Relaxed crystal structures

C6H16P2O4 (P-1), relaxed in r2SCAN+rVV10:
{"group": "P-1", "cell": {"a": 4.933, "b": 6.189, "c": 8.798, "alpha": 98.32, "beta": 99.49, "gamma": 111.69}, "sites": [["C", "2i", 0.1189, 0.2195, 0.3561], ["C", "2i", 0.1113, 0.1302, 0.0243], ["C", "2i", 0.3496, 0.594, 0.2034], ["H", "2i", 0.0471, 0.9599, 0.649], ["H", "2i", 0.1033, 0.3417, 0.4544], ["H", "2i", 0.1138, 0.2129, 0.9219], ["H", "2i", 0.341, 0.1464, 0.0686], ["H", "2i", 0.405, 0.0704, 0.3387], ["H", "2i", 0.3469, 0.6503, 0.0911], ["H", "2i", 0.4316, 0.7636, 0.4255], ["H", "2i", 0.4468, 0.439, 0.7639], ["P", "2i", 0.011, 0.3132, 0.1723], ["O", "2i", 0.3475, 0.7795, 0.3194], ["O", "2i", 0.4169, 0.2279, 0.3889]]}

P4O7 (P21/c), relaxed in r2SCAN+rVV10:
{"group": "P2_1/n", "cell": {"a": 9.588, "b": 9.657, "c": 6.614, "beta": 97.61}, "sites": [["P", "4e", 0.1175, 0.3948, 0.3295], ["P", "4e", 0.8219, 0.3974, 0.1764], ["P", "4e", 0.9479, 0.1601, 0.4139], ["P", "4e", 0.0182, 0.2099, -0.0006], ["O", "4e", 0.2351, 0.4808, 0.4149], ["O", "4e", -0.0272, 0.4752, 0.2734], ["O", "4e", -0.0085, 0.1124, 0.1933], ["O", "4e", 0.0791, 0.2747, 0.4766], ["O", "4e", 0.1388, 0.3183, 0.1244], ["O", "4e", 0.8815, 0.3152, -0.0122], ["O", "4e", 0.8215, 0.2702, 0.3395]]}

CH5PO (C2/m), relaxed in r2SCAN+rVV10:
{"group": "C2/m", "cell": {"a": 4.606, "b": 6.986, "c": 9.687, "beta": 91.43}, "sites": [["P", "4i", 0.0474, 0, 0.8696], ["O", "4i", 0.0232, 0, 0.698], ["C", "4i", 0.7355, 0, 0.6369], ["H", "8j", 0.2531, 0.1498, 0.8875], ["H", "4i", 0.7622, 0, 0.5254], ["H", "8j", 0.6148, 0.1281, 0.6665]]}

CH5PO (C2/m), relaxed in HSE06+D3:
{"group": "C2/m", "cell": {"a": 4.697, "b": 7.014, "c": 9.759, "beta": 92.59}, "sites": [["P", "4i", 0.0462, 0, 0.8706], ["O", "4i", 0.022, 0, 0.701], ["C", "4i", 0.7426, 0, 0.6383], ["H", "8j", 0.2473, 0.1489, 0.8907], ["H", "4i", 0.7666, 0, 0.528], ["H", "8j", 0.6239, 0.1269, 0.6663]]}
